Relaxed structures from a DFT study of these cases:
- Ge on Ga's site with added H near the interface of amorphous Al2O3 on amorphous InGa3Zn2O8
- Ge on Ga's site near the interface of amorphous Al2O3 on amorphous InGa3Zn2O8

They can include metastable forms and reference structures, such as a clean host or a free molecule. Learned potentials proposed many of the starting structures, and made any amorphous part.

A periodic cell (Al52Ga29GeHIn10O158Zn20, charge +1, net moment 1 μB), relaxed in r2SCAN:
271
Lattice="11 0 0 0 11 0 0 0 25.3497" pbc="T T T"
Ga 8.34 3.886 0.229
O 7.826 9.366 0.209
O 0.255 9.894 0.265
In 2.491 3.884 0.452
Zn 7.528 0.327 0.692
Zn 3.592 0.65 0.672
O 5.567 7.188 0.725
Ga 9.552 9.074 0.904
Ga 5.512 5.228 0.979
Ga 3.408 7.33 1.012
O 5.757 3.193 1.211
O 8.92 5.442 1.169
O 3.653 5.457 1.175
In 10.959 6.166 1.248
O 1.484 7.715 1.201
O 8.962 2.804 1.61
O 2.979 2.257 1.677
Zn 10.905 2.842 1.706
O 3.266 10.065 1.707
O 0.345 0.957 1.761
Zn 1.405 9.702 1.888
O 8.946 10.537 2.093
O 6.231 0.352 2.164
O 0.779 4.435 2.33
O 9.827 7.772 2.308
Ga 5.997 2.094 2.623
O 5.963 5.495 2.826
Zn 8.269 6.384 2.773
O 3.891 7.788 2.811
Ga 10.239 0.343 3.134
O 7.22 7.967 3.133
Zn 8.674 3.676 3.266
Ga 5.583 7.264 3.383
Ga 3.803 9.818 3.433
In 7.233 9.992 3.421
Ga 2.787 1.969 3.454
O 0.329 9.792 3.585
O 4.606 2.517 3.883
O 7.242 2.47 3.934
Zn 4.733 4.553 3.931
O 0.911 6.665 3.886
Ga 10.677 8.026 3.935
O 2.818 0.295 4.127
Ga 1.245 4.762 4.098
O 9.975 1.841 4.231
O 8.71 5.228 4.326
Zn 2.747 7.095 4.342
O 5.369 9.724 4.38
O 1.728 2.908 4.582
O 3.079 5.178 4.758
O 8.626 10.68 4.845
O 2.893 8.87 5.067
Zn 1.537 10.299 5.107
Ga 8.278 1.519 5.171
O 5.122 7.183 5.224
Ga 5.443 2.432 5.581
O 9.991 7.931 5.616
O 5.869 4.239 5.658
Zn 10.752 2.79 5.786
O 0.498 4.631 5.857
Ga 4.569 8.826 5.955
O 6.621 1.121 6.092
In 7.816 4.925 6.229
O 8.756 2.841 6.476
Zn 4.776 5.798 6.468
Zn 10.674 6.25 6.543
In 2.419 3.829 6.598
In 9.117 9.555 6.577
O 0.453 10.224 6.661
O 4.025 2.404 6.79
O 4.525 10.345 7.036
O 7.079 9.116 7.092
Ga 6.309 10.773 7.349
O 0.955 2.289 7.353
O 1.23 6.995 7.466
O 9.146 5.748 7.569
Zn 1.613 0.449 7.685
O 6.306 5.935 7.709
Ga 0.759 8.689 7.738
O 8.787 0.184 7.946
O 3.66 5.059 7.893
O 4.181 7.94 7.9
In 8.018 2.118 8.414
Ga 4.441 1.842 8.491
In 6.249 7.826 8.585
O 10.011 8.848 8.55
O 6.12 1.084 8.701
Zn 2.759 6.684 8.671
O 1.985 9.506 8.789
Ga 3.865 9.691 8.753
O 3.165 0.642 8.935
Ga 5.473 4.691 8.989
Ga 0.32 2.541 9.092
O 7.161 3.881 9.1
Zn 8.888 4.935 9.263
O 9.63 3.069 9.537
O 5.551 9.594 9.616
Ga 9.582 10.701 9.604
O 0.169 0.733 9.678
O 1.551 3.738 9.717
O 4.487 3.182 9.754
Ga 9.567 7.829 10.031
O 7.738 7.327 10.094
Zn 1.815 10.886 10.32
O 5.397 5.904 10.394
O 8.235 0.742 10.496
O 10.106 6.147 10.53
O 1.995 6.917 10.529
Zn 6.319 0.128 10.578
Ga 2.981 3.124 10.8
O 9.915 9.405 11.036
In 0.966 5.2 11.178
O 3.03 9.684 11.218
Ge 6.778 6.387 11.32
O 2.299 1.534 11.467
In 9.23 2.231 11.603
Ga 2.298 8.154 11.855
O 5.235 1.008 11.98
O 10.717 3.603 12.097
O 2.818 4.425 12.07
O 7.882 5.194 12.091
Zn 3.652 0.056 12.44
O 6.089 7.505 12.431
Zn 9.493 6.254 12.465
H 4.527 7.566 12.632
Ga 1.079 1.367 12.852
Ga 10.082 9.328 12.909
O 10.259 0.851 12.952
O 0.756 8.335 13.04
O 7.814 2.477 13.112
O 3.622 7.522 13.062
O 8.792 7.942 13.12
Ga 6.001 2.092 13.209
Zn 4.14 4.799 13.299
O 0.225 5.74 13.299
O 5.836 3.935 13.508
O 1.992 10.914 13.514
Al 7.702 4.238 13.692
Ga 7.043 8.402 13.724
O 6.79 10.18 13.777
Al 0.033 4.022 13.874
O 1.205 2.696 14.022
Al 0.673 7.099 14.341
O 9.384 3.946 14.568
O 9.862 9.983 14.634
Ga 9.66 0.821 14.821
O 7.537 5.721 14.763
Al 3.802 7.572 14.932
O 5.553 1.535 14.984
O 4.267 5.771 15.01
O 5.862 7.704 15.125
O 3.496 9.365 15.133
O 2.138 6.788 15.164
Al 2.108 10.469 15.191
Al 6.508 0.021 15.257
O 3.231 3.482 15.522
O 10.402 7.262 15.515
Al 5.932 5.867 15.628
O 0.774 4.34 15.729
Al 1.564 2.577 15.794
Al 2.555 5.134 15.806
Al 8.773 6.549 15.834
O 8.098 0.544 15.875
O 2.347 0.994 16.024
O 10.603 1.926 16.012
Al 4.78 2.813 16.081
O 8.33 8.294 16.099
Al 10.09 8.965 16.133
O 0.834 9.622 16.108
Al 9.814 3.597 16.391
O 5.881 4.195 16.428
O 5.841 9.92 16.474
Al 6.68 8.319 16.747
Al 4.194 9.44 16.78
O 9.031 5.197 16.947
O 8.149 2.915 17.033
O 4.088 7.697 16.98
O 6.791 6.44 17.172
Al 7.357 4.452 17.395
Al 8.041 1.259 17.518
O 4.443 2.008 17.595
O 2.612 5.35 17.555
O 1.655 2.641 17.745
O 3.029 10.28 17.665
Al 1.318 9.675 17.832
Al 2.807 1.117 17.889
Al 2.944 6.995 18.142
O 10.275 9.151 18.09
O 10.43 3.526 18.189
O 6.628 0.64 18.345
O 1.508 8 18.275
Al 1.285 4.379 18.376
O 9.467 0.842 18.467
Al 0.03 1.847 18.486
O 6.931 8.597 18.478
O 1.011 0.269 18.566
O 0.216 5.779 18.592
Al 9.558 5.101 18.957
Al 7.338 6.885 18.953
Al 10.853 7.474 18.975
O 7.59 4.845 19.102
O 9.089 6.919 19.064
Al 5.242 1.617 19.179
Al 9.55 10.288 19.345
Al 6.462 10.1 19.446
O 3.51 1.028 19.633
O 4.786 9.398 19.618
O 3.561 6.809 19.758
O 6.063 2.954 20.118
O 1.979 4.284 20.077
O 6.047 6.493 20.105
O 0.562 1.95 20.219
O 8.068 10.145 20.239
Al 1.069 0.208 20.472
Al 6.224 4.743 20.541
O 5.784 0.504 20.619
Al 4.977 7.882 20.627
O 2.2 9.805 20.567
Al 3.88 10.556 20.649
O 9.874 4.739 20.673
O 0.267 7.54 20.692
Al 3.033 5.533 20.837
O 10.546 10.344 20.76
Al 1.384 3.064 21.249
O 4.455 4.627 21.391
Al 6.648 1.856 21.485
Al 1.81 8.201 21.537
O 6.328 8.687 21.546
Al 0.126 5.86 21.554
O 1.881 6.285 21.931
O 3.665 8.219 21.877
Al 7.706 9.621 21.901
O 8.331 2.374 21.964
O 7.267 4.905 22.037
Al 8.956 4.245 22.148
O 1.082 0.454 22.265
O 2.761 2.476 22.251
O 0.486 4.006 22.402
O 3.992 10.964 22.467
Al 10.711 10.209 22.592
Al 4.199 3.422 22.672
O 9.184 9.076 22.717
O 5.694 2.493 22.843
O 9.84 6.05 22.767
O 7.183 0.134 22.853
Al 2.559 0.849 23.047
O 0.907 8.869 23.037
O 5.065 6.405 23.41
Al 8.525 1.404 23.466
Al 6.633 5.769 23.458
Al 9.296 7.488 23.549
Al 4.253 7.912 23.486
Al 5.448 10.814 23.514
O 10.017 0.498 23.871
O 9.311 3.764 23.943
O 7.627 7.126 24.037
Al 0.078 3.963 24.083
O 5.43 9.148 24.125
O 4.079 3.5 24.433
O 2.93 8.005 24.642
O 2.143 0.551 24.696
Al 5.735 2.613 24.772
O 6.67 4.587 24.837
Al 1.109 8.39 24.783
O 5.159 0.874 24.892
O 7.564 1.941 24.869
O 0.953 5.166 25.006
O 10.322 7.7 24.981
O 0.55 2.594 25.096
Al 6.61 8.196 25.064
Al 0.434 0.75 25.235

A periodic cell (Al52Ga29GeHIn10O158Zn20, charge +1, net moment 1 μB), relaxed in r2SCAN:
271
Lattice="11 0 0 0 11 0 0 0 25.3497" pbc="T T T"
Ga 8.357 3.896 0.212
O 7.852 9.388 0.225
O 0.279 9.91 0.278
In 2.508 3.908 0.425
Zn 7.535 0.338 0.7
Zn 3.595 0.689 0.677
O 5.601 7.2 0.736
Ga 5.536 5.234 0.948
Ga 9.578 9.103 0.909
Ga 3.436 7.344 0.998
O 8.941 5.455 1.149
O 5.779 3.197 1.199
O 3.678 5.47 1.166
In 10.972 6.196 1.237
O 1.511 7.729 1.194
O 8.977 2.815 1.599
O 0.371 1.002 1.745
O 2.982 2.299 1.677
Zn 10.921 2.883 1.672
O 3.283 10.113 1.727
Zn 1.435 9.694 1.896
O 8.981 10.563 2.137
O 6.259 0.369 2.181
O 0.776 4.475 2.32
O 9.85 7.809 2.308
Ga 6.019 2.113 2.62
Zn 8.294 6.428 2.735
O 5.998 5.503 2.792
O 3.92 7.824 2.787
Ga 10.303 0.394 3.124
O 7.242 8.006 3.094
Zn 8.666 3.716 3.228
Ga 5.613 7.278 3.314
Ga 3.843 9.89 3.444
In 7.282 10.019 3.443
Ga 2.792 2.021 3.456
O 0.367 9.839 3.603
O 7.262 2.496 3.937
O 4.621 2.567 3.862
Zn 4.714 4.603 3.864
O 0.91 6.733 3.87
Ga 10.67 8.088 3.95
O 2.846 0.356 4.144
Ga 1.232 4.831 4.076
O 10.009 1.83 4.284
O 8.732 5.266 4.277
Zn 2.747 7.159 4.291
O 5.412 9.801 4.397
O 1.735 2.971 4.585
O 3.083 5.246 4.7
O 2.947 8.915 5.043
O 8.553 10.697 4.979
Zn 1.586 10.341 5.135
Ga 8.306 1.56 5.184
O 5.211 7.225 5.175
Ga 5.453 2.523 5.557
O 5.872 4.323 5.606
O 9.983 8.017 5.625
Zn 10.706 2.917 5.833
O 0.487 4.725 5.823
Ga 4.63 8.843 5.922
O 6.647 1.265 6.151
In 7.809 4.994 6.157
Zn 4.771 5.864 6.409
O 8.757 2.909 6.481
In 2.415 3.898 6.537
Zn 10.688 6.347 6.564
In 9.108 9.596 6.699
O 0.552 10.272 6.718
O 4.032 2.472 6.755
O 4.54 10.438 6.958
O 7.057 9.211 7.317
Ga 6.309 10.87 7.284
O 0.928 2.511 7.455
O 9.108 5.814 7.492
O 1.287 7.052 7.461
O 6.254 5.993 7.715
Zn 1.38 0.641 7.759
O 3.624 5.118 7.798
O 4.204 8.053 7.81
Ga 0.806 8.735 7.814
O 8.881 0.29 8.078
Ga 4.396 1.888 8.45
In 8.019 2.217 8.45
O 10.062 8.849 8.486
Ga 3.736 9.791 8.529
O 6.067 1.078 8.731
Zn 2.773 6.692 8.716
In 6.158 7.815 8.736
O 3.082 0.684 8.83
Ga 5.387 4.797 8.942
O 1.986 9.43 9.011
O 7.071 3.958 9.11
Ga 0.355 2.759 9.23
Zn 8.739 5.066 9.203
O 9.633 3.238 9.545
O 0.269 0.88 9.715
O 4.459 3.26 9.678
Ga 9.595 10.951 9.797
O 1.582 3.996 9.87
Ga 9.406 7.959 9.936
O 5.196 9.694 9.88
O 4.807 6.288 10.087
O 7.643 7.547 10.107
Zn 1.944 0.015 10.381
O 9.864 6.243 10.433
Zn 6.31 0.394 10.611
O 8.2 1.02 10.564
O 1.988 6.896 10.612
H 4.585 9.507 10.645
Ga 3.049 3.364 10.837
O 9.819 9.496 11.009
In 0.588 5.397 11.191
O 3.064 9.767 11.396
O 2.447 1.747 11.506
In 9.134 2.592 11.692
Zn 7.949 6.299 11.713
Ge 4.52 6.304 11.836
Ga 2.162 8.254 11.859
O 5.286 1.039 12.108
O 10.98 3.51 12.091
O 3.669 4.692 12.069
O 8.187 4.445 12.153
O 6.093 6.774 12.469
Zn 3.638 0.212 12.607
O 10.263 1.025 12.808
Ga 1.024 1.557 12.757
O 3.556 7.406 12.897
Ga 9.864 9.134 12.854
O 8.518 7.822 12.97
O 0.649 8.338 13.004
O 0.617 5.656 13.287
Ga 6.193 1.863 13.444
O 1.916 0.052 13.483
O 8.032 2.099 13.642
Ga 6.803 8.213 13.6
O 5.998 3.673 13.702
Zn 4.116 4.066 13.829
Al 7.835 4.091 13.847
O 6.581 10.009 13.776
Al 0.168 4.063 13.882
O 1.407 2.783 14.019
Al 0.7 7.068 14.282
O 9.714 10.007 14.46
Ga 9.449 0.926 14.587
O 9.534 4.021 14.605
O 7.509 5.612 14.799
Al 3.782 7.494 14.866
O 4.223 5.691 15.011
O 5.526 1.341 15.139
O 5.778 7.599 15.087
O 3.404 9.305 15.051
Al 2.017 10.467 15.12
O 2.124 6.809 15.223
Al 6.499 10.824 15.316
O 10.357 7.277 15.364
O 3.325 3.417 15.533
Al 5.895 5.77 15.638
Al 8.796 6.482 15.742
Al 1.513 2.499 15.804
O 0.856 4.303 15.813
Al 2.547 5.132 15.846
O 8.085 0.358 15.92
O 10.575 1.907 15.862
O 2.337 0.941 16.03
Al 9.976 8.994 15.982
O 0.716 9.646 16.03
O 8.28 8.207 16.075
Al 4.83 2.681 16.194
Al 9.836 3.551 16.384
O 5.856 4.115 16.496
O 5.773 9.786 16.513
Al 4.102 9.371 16.715
Al 6.629 8.207 16.758
O 9.033 5.174 16.941
O 8.15 2.859 16.959
O 4.07 7.646 16.962
O 6.72 6.373 17.188
Al 7.372 4.407 17.387
Al 8.036 1.198 17.486
O 2.642 5.307 17.588
O 2.959 10.195 17.643
O 4.383 1.938 17.679
O 1.632 2.579 17.747
Al 1.209 9.63 17.763
Al 2.76 1.024 17.916
Al 2.93 6.977 18.139
O 10.259 9.128 18.078
O 10.411 3.475 18.183
O 1.473 7.962 18.222
O 6.609 0.609 18.334
Al 1.286 4.338 18.356
O 9.452 0.824 18.477
Al 0.012 1.811 18.528
O 6.935 8.539 18.476
O 0.99 0.225 18.564
O 0.213 5.733 18.584
Al 7.336 6.835 18.948
Al 9.555 5.064 18.953
Al 10.838 7.439 18.952
O 7.599 4.782 19.098
O 9.084 6.872 19.072
Al 5.213 1.553 19.228
Al 9.544 10.256 19.34
Al 6.461 10.062 19.402
O 4.802 9.354 19.637
O 3.466 0.935 19.678
O 3.549 6.798 19.759
O 6.046 2.91 20.134
O 1.984 4.247 20.065
O 6.044 6.442 20.097
O 0.569 1.911 20.236
O 8.055 10.098 20.227
Al 1.088 0.162 20.468
Al 6.224 4.699 20.536
O 5.792 0.46 20.629
Al 4.993 7.837 20.631
O 2.187 9.74 20.58
O 9.875 4.706 20.674
O 0.268 7.505 20.672
Al 3.865 10.466 20.68
Al 3.031 5.504 20.82
O 10.54 10.332 20.759
Al 1.399 3.036 21.247
O 4.456 4.61 21.392
Al 6.655 1.813 21.49
Al 0.128 5.835 21.54
Al 1.81 8.158 21.53
O 6.341 8.603 21.59
O 1.887 6.26 21.921
O 3.679 8.202 21.877
Al 7.7 9.584 21.893
O 8.336 2.352 21.964
O 7.269 4.887 22.033
Al 8.95 4.213 22.138
O 1.101 0.416 22.264
O 2.775 2.454 22.253
O 0.508 3.995 22.392
O 4 10.928 22.485
Al 10.717 10.189 22.583
Al 4.212 3.404 22.668
O 9.188 9.068 22.716
O 7.191 0.116 22.847
O 5.702 2.465 22.846
O 9.862 6.041 22.77
Al 2.571 0.829 23.043
O 0.906 8.84 23.033
Al 6.653 5.779 23.445
O 5.077 6.398 23.439
Al 8.535 1.378 23.461
Al 9.322 7.483 23.547
Al 4.284 7.918 23.482
Al 5.46 10.812 23.527
O 10.034 0.489 23.871
O 9.323 3.763 23.931
O 7.652 7.126 24.046
Al 0.088 3.985 24.066
O 5.457 9.149 24.14
O 4.1 3.501 24.428
O 2.957 8.026 24.638
O 2.157 0.563 24.697
Al 5.754 2.607 24.766
O 6.692 4.589 24.823
Al 1.13 8.4 24.779
O 5.175 0.872 24.905
O 7.582 1.933 24.862
O 0.967 5.185 24.995
O 10.339 7.716 24.986
O 0.564 2.613 25.077
Al 6.644 8.206 25.071
Al 0.449 0.765 25.223

A periodic cell (Al52Ga29GeHIn10O158Zn20, charge +1, net moment 1 μB), relaxed in r2SCAN:
271
Lattice="11 0 0 0 11 0 0 0 25.3497" pbc="T T T"
Ga 8.354 3.894 0.215
O 7.86 9.382 0.229
O 0.28 9.909 0.285
In 2.504 3.907 0.43
Zn 7.551 0.331 0.691
Zn 3.594 0.683 0.67
O 5.6 7.205 0.74
Ga 5.535 5.233 0.936
Ga 9.584 9.094 0.919
Ga 3.439 7.346 0.992
O 8.948 5.453 1.145
O 5.785 3.188 1.197
O 3.68 5.471 1.163
In 10.978 6.192 1.234
O 1.514 7.727 1.191
O 8.969 2.812 1.604
O 2.985 2.293 1.671
Zn 10.913 2.879 1.681
O 3.289 10.112 1.725
O 0.377 1 1.754
Zn 1.442 9.688 1.899
O 8.995 10.556 2.14
O 6.267 0.342 2.163
O 0.786 4.468 2.314
O 9.865 7.799 2.321
Ga 6.03 2.084 2.602
Zn 8.307 6.413 2.739
O 6.013 5.493 2.775
O 3.932 7.829 2.779
Ga 10.318 0.379 3.136
O 7.258 7.997 3.089
Zn 8.651 3.696 3.241
Ga 5.626 7.269 3.29
Ga 2.801 1.999 3.447
Ga 3.859 9.878 3.439
In 7.299 10.011 3.441
O 0.384 9.827 3.613
O 4.635 2.532 3.846
Zn 4.743 4.564 3.838
O 7.271 2.441 3.934
O 0.945 6.725 3.866
Ga 10.698 8.07 3.96
O 2.856 0.338 4.144
Ga 1.259 4.824 4.064
O 10.026 1.816 4.295
O 8.735 5.248 4.279
Zn 2.784 7.146 4.289
O 5.429 9.803 4.394
O 1.749 2.957 4.574
O 3.114 5.225 4.672
O 8.585 10.665 4.98
O 2.974 8.899 5.055
Zn 1.608 10.315 5.144
Ga 8.33 1.531 5.196
O 5.227 7.219 5.153
Ga 5.487 2.476 5.534
O 5.903 4.277 5.57
O 10.051 8 5.654
Zn 10.711 2.932 5.834
O 0.527 4.723 5.817
Ga 4.664 8.838 5.918
O 6.678 1.228 6.159
In 7.826 4.986 6.171
Zn 4.806 5.818 6.349
O 8.774 2.899 6.477
In 2.446 3.859 6.509
Zn 10.74 6.325 6.607
O 4.055 2.423 6.725
In 9.147 9.571 6.705
O 0.605 10.249 6.748
O 4.604 10.414 6.984
O 7.109 9.17 7.349
Ga 6.38 10.843 7.322
O 0.945 2.516 7.457
O 9.15 5.785 7.49
O 6.29 5.95 7.646
O 1.307 7.03 7.567
O 3.667 5.069 7.743
Zn 1.397 0.654 7.754
O 4.249 8.036 7.795
Ga 0.843 8.731 7.867
O 8.866 0.287 8.059
Ga 4.419 1.85 8.421
In 8.053 2.234 8.456
O 10.096 8.905 8.537
Ga 3.782 9.764 8.548
O 6.095 1.071 8.739
Zn 2.906 6.68 8.653
In 6.201 7.745 8.725
O 3.101 0.651 8.817
Ga 5.429 4.756 8.91
O 7.118 3.967 9.123
O 2.045 9.364 9.079
Ga 0.376 2.767 9.238
Zn 8.791 5.131 9.248
O 9.659 3.253 9.55
O 4.484 3.222 9.65
O 0.281 0.865 9.696
Ga 9.602 10.928 9.773
O 1.63 3.987 9.868
O 5.258 9.659 9.885
O 4.855 6.236 9.989
O 7.761 7.284 9.994
Ga 9.479 7.918 9.964
O 10.155 6.269 10.315
Zn 1.966 0.009 10.373
Zn 6.333 0.431 10.624
O 8.228 1.034 10.55
H 4.669 9.479 10.664
Ga 3.091 3.323 10.829
O 2.43 6.869 10.813
O 9.743 9.483 11.027
In 0.742 5.393 11.227
O 3.117 9.807 11.425
O 2.441 1.731 11.509
In 9.141 2.627 11.677
Zn 7.684 6.292 11.726
Ge 4.21 6.411 11.684
O 3.61 4.695 12.043
Ga 2.181 8.375 12.011
O 5.28 1.105 12.087
O 10.987 3.536 12.088
O 8.178 4.497 12.138
O 5.858 6.93 12.318
Zn 3.652 0.259 12.63
O 10.248 1.05 12.807
Ga 1.016 1.544 12.764
O 8.366 7.836 12.929
Ga 9.757 9.099 12.864
O 3.465 7.449 13.049
O 0.583 8.322 12.991
O 0.704 5.646 13.31
Ga 6.179 1.911 13.44
O 1.911 0.036 13.489
Ga 6.632 8.248 13.525
O 8.021 2.137 13.619
O 5.991 3.718 13.694
Al 7.832 4.121 13.834
Zn 4.12 4.152 13.811
O 6.488 10.048 13.751
Al 0.167 4.065 13.878
O 1.387 2.772 14.024
Al 0.701 7.068 14.298
O 9.676 10.012 14.446
Ga 9.429 0.945 14.575
O 9.527 4.05 14.59
O 7.481 5.638 14.779
Al 3.742 7.511 14.923
O 5.498 1.374 15.125
O 4.188 5.71 15.054
O 5.751 7.614 15.086
O 3.377 9.328 15.098
Al 2 10.483 15.142
O 2.078 6.832 15.312
O 10.314 7.292 15.316
Al 6.457 10.849 15.302
O 3.303 3.436 15.521
Al 5.874 5.787 15.639
Al 8.76 6.505 15.733
Al 1.496 2.51 15.808
O 0.83 4.303 15.821
O 8.05 0.382 15.894
O 10.55 1.918 15.857
Al 2.523 5.138 15.866
O 2.319 0.957 16.041
Al 9.952 9.006 15.968
O 0.683 9.665 16.035
O 8.272 8.228 16.096
Al 4.801 2.706 16.189
Al 9.829 3.574 16.376
O 5.842 4.129 16.493
O 5.755 9.808 16.512
Al 6.614 8.229 16.75
Al 4.086 9.393 16.752
O 8.14 2.874 16.948
O 9.015 5.192 16.927
O 4.06 7.664 16.985
O 6.711 6.39 17.179
Al 7.36 4.417 17.379
Al 8.019 1.212 17.47
O 2.627 5.306 17.608
O 4.365 1.955 17.677
O 2.931 10.214 17.664
O 1.61 2.59 17.755
Al 1.18 9.641 17.773
Al 2.74 1.042 17.925
Al 2.908 6.983 18.145
O 10.247 9.138 18.094
O 10.39 3.489 18.184
O 1.456 7.974 18.229
O 6.595 0.625 18.328
Al 1.267 4.347 18.37
O 9.43 0.834 18.469
Al 10.988 1.825 18.533
O 6.913 8.553 18.473
O 0.963 0.239 18.573
O 0.195 5.745 18.586
Al 7.32 6.85 18.94
Al 9.537 5.076 18.956
Al 10.82 7.451 18.959
O 7.587 4.793 19.09
O 9.066 6.883 19.077
Al 5.201 1.569 19.224
Al 9.53 10.271 19.343
Al 6.448 10.077 19.4
O 4.786 9.368 19.634
O 3.453 0.954 19.682
O 3.532 6.809 19.764
O 6.037 2.922 20.132
O 1.968 4.256 20.075
O 6.03 6.452 20.092
O 0.549 1.924 20.241
O 8.04 10.106 20.226
Al 1.069 0.174 20.472
Al 6.215 4.711 20.533
O 5.782 0.473 20.625
Al 4.979 7.848 20.625
O 2.172 9.752 20.584
O 9.864 4.716 20.675
O 0.256 7.512 20.678
Al 3.849 10.48 20.677
Al 3.02 5.512 20.826
O 10.521 10.346 20.766
Al 1.387 3.041 21.254
O 4.446 4.619 21.394
Al 6.648 1.823 21.485
Al 0.119 5.841 21.544
Al 1.801 8.165 21.533
O 6.327 8.611 21.588
O 1.876 6.268 21.928
O 3.67 8.209 21.877
Al 7.691 9.586 21.89
O 8.329 2.358 21.962
O 7.262 4.894 22.03
Al 8.945 4.219 22.14
O 1.089 0.427 22.267
O 2.766 2.462 22.259
O 0.494 3.999 22.396
O 3.991 10.934 22.483
Al 10.707 10.195 22.588
Al 4.205 3.411 22.67
O 9.179 9.07 22.717
O 7.185 0.119 22.844
O 5.697 2.473 22.844
O 9.853 6.043 22.775
Al 2.563 0.835 23.043
O 0.898 8.849 23.036
Al 6.648 5.783 23.443
O 5.072 6.402 23.445
Al 8.53 1.381 23.457
Al 4.283 7.925 23.478
Al 5.455 10.814 23.521
Al 9.316 7.487 23.551
O 10.026 0.489 23.877
O 9.316 3.762 23.933
O 7.646 7.129 24.047
Al 0.081 3.982 24.07
O 5.456 9.154 24.14
O 4.099 3.506 24.431
O 2.956 8.033 24.635
O 2.151 0.563 24.697
Al 5.751 2.605 24.763
O 6.69 4.592 24.822
Al 1.129 8.405 24.779
O 5.168 0.874 24.898
O 7.579 1.932 24.861
O 0.968 5.182 24.992
O 10.338 7.717 24.99
O 0.554 2.611 25.084
Al 6.643 8.21 25.073
Al 0.446 0.764 25.23
